Relaxed surfaces of Ca2NiCuN2 (P42/mnm)

Miller indices refer to the conventional cell with roughly a = 5.1 Å, c = 6.8 Å. A slab's termination, or an adsorbate's site, needn't be the most stable one. Unless it was free, the lattice is the bulk crystal's, which may come from another functional.

A (001) slab (8 Ca, 4 Cu, 8 N and 4 Ni atoms, net moment 4 μB), relaxed in r2SCAN:
24
Lattice="5.0995 0 0 0 5.0995 0 0 0 28.7725" pbc="T T F"
Ca 2.55 0 7.721
Ni 0 0 9.224
Cu 2.55 2.55 9.204
N 1.334 1.183 9.286
N 3.766 3.917 9.286
Ca 0 2.55 10.827
Ca 2.55 0 11.032
Cu 0 0 12.674
N 3.825 1.301 12.664
Ni 2.55 2.55 12.676
N 1.275 3.799 12.664
Ca 2.55 0 14.415
Ca 0 2.55 14.358
Ni 0 0 16.097
N 1.275 1.249 16.108
Cu 2.55 2.55 16.099
N 3.824 3.85 16.108
Ca 0 2.55 17.74
Ca 2.55 0 17.945
N 3.883 1.367 19.486
Ni 2.55 2.55 19.548
N 1.216 3.733 19.486
Cu 0 0 19.569
Ca 0 2.55 21.051

A (001) slab (8 Ca, 4 Cu, 8 N and 4 Ni atoms, net moment 4.1 μB), relaxed in r2SCAN with the first 12 atoms held:
24
Lattice="5.0995 0 0 0 5.0995 0 0 0 27.0534" pbc="T T F"
Ca 2.55 0 10.948
Ca 0 2.55 10.948
Cu 0 0 12.667
N 3.813 1.287 12.667
Ni 2.55 2.55 12.667
N 1.287 3.813 12.667
Ca 2.55 0 14.386
Ca 0 2.55 14.386
Ni 0 0 16.105
N 1.263 1.263 16.105
Cu 2.55 2.55 16.105
N 3.836 3.836 16.105
Ca 2.55 0 7.63
Ca 0 2.55 7.63
Ni 0 0 9.13
N 1.269 1.269 9.2
Cu 2.55 2.55 9.167
N 3.831 3.831 9.2
Ca 2.55 0 17.907
Ca 0 2.55 17.907
N 3.783 1.316 19.433
Ni 2.55 2.55 19.438
N 1.316 3.783 19.433
Cu 0 0 19.524

A (111) slab (32 Ca, 16 Cu, 32 N and 16 Ni atoms, net moment 20 μB), relaxed in r2SCAN with the first 36 atoms held:
96
Lattice="8.5608 0 0 2.4855 13.0816 0 0 0 27.7937" pbc="T T F"
N 3.238 1.504 12.315
N 7.518 1.522 12.3
Ni 6.766 3.142 12.3
N 1.733 4.781 12.285
N 6.014 4.762 12.3
Cu 5.247 6.413 12.3
N 8.761 8.045 12.315
N 4.481 8.063 12.3
Ni 3.728 9.683 12.3
N 2.976 11.303 12.3
N 7.256 11.321 12.285
Cu 10.77 12.953 12.3
Ca 5.385 0.513 13.098
Ca 3.866 3.783 13.098
Ca 2.348 7.054 13.098
Ca 9.389 10.324 13.098
Ni 2.486 1.154 13.897
Cu 0.967 4.425 13.897
Ni 8.009 7.695 13.897
Cu 6.49 10.965 13.897
Ca 8.147 1.796 14.695
Ca 6.628 5.066 14.695
Ca 5.109 8.336 14.695
Ca 3.59 11.607 14.695
N 1.733 0.805 15.479
N 6.014 0.787 15.494
Cu 5.247 2.437 15.494
N 4.481 4.087 15.494
N 8.761 4.069 15.508
Ni 3.728 5.707 15.494
N 2.976 7.327 15.494
N 7.256 7.346 15.479
Cu 2.209 8.978 15.494
N 5.723 10.61 15.508
N 10.004 10.628 15.494
Ni 9.251 12.248 15.494
Ni 2.075 9.584 7.532
Cu 9.662 11.727 7.516
Ca 9.753 6.522 8.332
Ca 4.224 0.03 8.371
Ca 2.752 3.229 8.394
Ca 8.099 9.707 8.426
Ni 1.359 0.635 9.096
N 4.766 2.228 9.075
N 0.631 2.255 9.107
Cu 8.416 3.911 9.073
N 3.178 5.449 9.133
N 7.643 5.568 9.104
Ni 6.846 7.15 9.117
N 1.779 8.718 9.078
Cu 5.298 10.424 9.097
N 8.747 12.1 9.123
N 6.051 8.744 9.151
N 4.615 12.124 9.154
Ca 6.947 1.297 9.745
Ca 5.428 4.498 9.742
Ca 3.924 7.734 9.773
Ca 2.44 11.084 9.886
Cu 4.038 1.877 10.714
Ni 2.477 5.135 10.715
Cu 9.552 8.414 10.71
Ni 8.029 11.68 10.702
Ca 1.114 2.497 11.504
Ca 8.147 5.775 11.501
Ca 6.618 9.049 11.524
Ca 5.138 12.322 11.52
Ca 2.351 3.083 16.269
Ca 9.38 6.344 16.295
Ca 7.864 9.617 16.291
Ca 6.331 12.881 16.27
Cu 0.931 0.428 17.08
Ni 8.004 3.712 17.098
Cu 6.466 6.985 17.084
Ni 4.958 10.267 17.073
Ca 6.531 1.041 17.908
Ca 5.059 4.393 18.021
Ca 10.579 10.821 18.05
Ca 3.555 7.611 18.051
N 4.323 0.057 18.639
N 2.943 3.33 18.644
N 0.192 0.016 18.714
Ni 3.659 1.697 18.668
N 7.226 3.433 18.678
Cu 2.123 4.973 18.692
N 1.314 6.61 18.689
N 5.729 6.661 18.722
Ni 9.128 8.217 18.709
N 8.368 9.821 18.687
N 4.261 9.937 18.654
Cu 7.625 11.497 18.723
Ca 0.893 2.369 19.369
Ca 7.746 5.645 19.436
Ca 6.247 8.845 19.398
Ca 4.744 12.144 19.447
Ni 7.906 0.357 20.262
Cu 6.899 2.484 20.274

A (112) slab (20 Ca, 10 Cu, 20 N and 10 Ni atoms, net moment 14 μB), relaxed in r2SCAN:
60
Lattice="7.2117 0 0 0 9.9645 0 0 0 27.4386" pbc="T T F"
N 0 6.207 7.938
Ca 1.755 7.412 8.625
Ca 5.456 7.412 8.625
Ca 1.796 2.366 8.751
Ca 5.415 2.366 8.751
Ni 0 4.791 8.839
Ni 0 9.918 8.788
N 1.777 9.91 8.796
Cu 3.606 9.898 8.765
N 5.435 9.91 8.796
Cu 3.606 5.003 9.019
N 3.606 3.36 9.934
N 0 3.411 9.978
Ni 3.606 7.069 11.061
Ca 1.792 4.644 11.234
Ca 5.42 4.644 11.234
Cu 0 7.131 11.162
N 1.819 7.154 11.166
N 5.393 7.154 11.166
Ca 1.804 9.636 11.242
Ca 5.408 9.636 11.242
Cu 0 2.125 11.256
Ni 3.606 2.148 11.264
N 0 0.831 12.519
N 3.606 0.86 12.501
Ni 0 4.508 13.719
N 1.786 4.508 13.719
Cu 3.606 4.508 13.719
N 5.426 4.508 13.719
Ca 1.802 7.004 13.671
Ca 5.41 7.004 13.671
Ni 0 9.49 13.719
Cu 3.606 9.49 13.719
Ca 1.802 2.012 13.768
Ca 5.41 2.012 13.768
N 0 8.185 14.92
N 3.606 8.155 14.937
Ca 1.792 4.372 16.204
Ca 5.42 4.372 16.204
Cu 0 6.891 16.183
Ni 3.606 6.867 16.175
Ca 1.804 9.344 16.196
Ca 5.408 9.344 16.196
Cu 0 1.885 16.276
N 1.819 1.862 16.272
N 5.393 1.862 16.272
Ni 3.606 1.947 16.377
N 0 5.604 17.461
N 3.606 5.655 17.504
Cu 3.606 4.013 18.419
Ni 0 4.224 18.599
N 1.777 9.07 18.643
N 5.435 9.07 18.643
Ca 1.796 6.649 18.688
Ca 5.415 6.649 18.688
Ni 0 9.062 18.651
Cu 3.606 9.082 18.673
Ca 1.755 1.604 18.814
Ca 5.456 1.604 18.814
N 0 2.808 19.501

A (113) slab (24 Ca, 12 Cu, 24 N and 12 Ni atoms, net moment 15.5 μB), relaxed in r2SCAN with the first 32 atoms held:
72
Lattice="7.2117 0 0 3.6059 12.8181 0 0 0 27.1008" pbc="T T F"
Ca 1.803 6.132 11.379
Ca 5.409 6.132 11.379
N 3.606 2.153 11.871
N 7.212 2.181 11.853
Cu 3.606 8.576 11.862
N 5.425 8.576 11.862
Ni 7.212 8.576 11.862
N 8.998 8.576 11.862
Ca 5.409 11.02 12.346
Ca 9.015 11.02 12.346
Ni 3.606 0.646 12.829
Cu 7.212 0.646 12.829
Ca 1.803 3.089 13.313
Ca 5.409 3.089 13.313
N 1.82 5.533 13.797
Ni 3.606 5.533 13.797
N 5.392 5.533 13.797
Cu 7.212 5.533 13.797
N 3.606 11.928 13.806
N 7.212 11.956 13.788
Ca 5.409 7.977 14.28
Ca 9.015 7.977 14.28
Ni 3.606 10.421 14.764
Cu 7.212 10.421 14.764
Ca 1.803 0.046 15.247
Ca 5.409 0.046 15.247
N 1.786 2.49 15.731
Cu 3.606 2.49 15.731
N 5.425 2.49 15.731
Ni 7.212 2.49 15.731
N 3.606 8.913 15.722
N 7.212 8.885 15.74
Ca 5.399 12.52 7.569
Ca 9.024 12.52 7.569
Cu 7.212 2 8.043
N 1.825 1.997 8.09
Ni 3.606 1.975 8.061
N 5.387 1.997 8.089
N 3.605 8.275 8.391
Ca 1.813 4.377 8.475
Ca 5.398 4.377 8.475
Ni 3.606 6.725 9.03
Cu 7.213 6.839 9.129
Ca 5.385 9.191 9.41
Ca 9.039 9.192 9.411
N 7.211 5.103 9.816
Cu 7.212 11.639 9.807
Ni 3.606 11.668 9.838
N 5.388 11.668 9.841
N 9.035 11.668 9.842
N 3.606 5.165 9.889
Ca 1.804 1.279 10.452
Ca 5.407 1.28 10.451
Cu 3.605 3.665 10.889
Ni 7.213 3.69 10.905
Ca 1.805 4.837 16.126
Ca 5.433 4.982 16.437
Cu 3.594 7.407 16.745
Ni 7.27 7.417 16.734
Ca 5.419 9.755 17.16
Ca 9.003 9.757 17.159
N 7.327 5.868 17.472
N 5.427 12.133 17.588
Ni 7.205 12.125 17.591
N 8.985 12.135 17.59
Cu 3.6 12.159 17.634
N 3.53 5.901 17.717
Ca 1.869 1.729 18.145
Ca 5.311 1.712 18.153
Cu 8.966 6.379 18.233
Ni 3.482 4.338 18.54
N 3.598 2.729 19.061
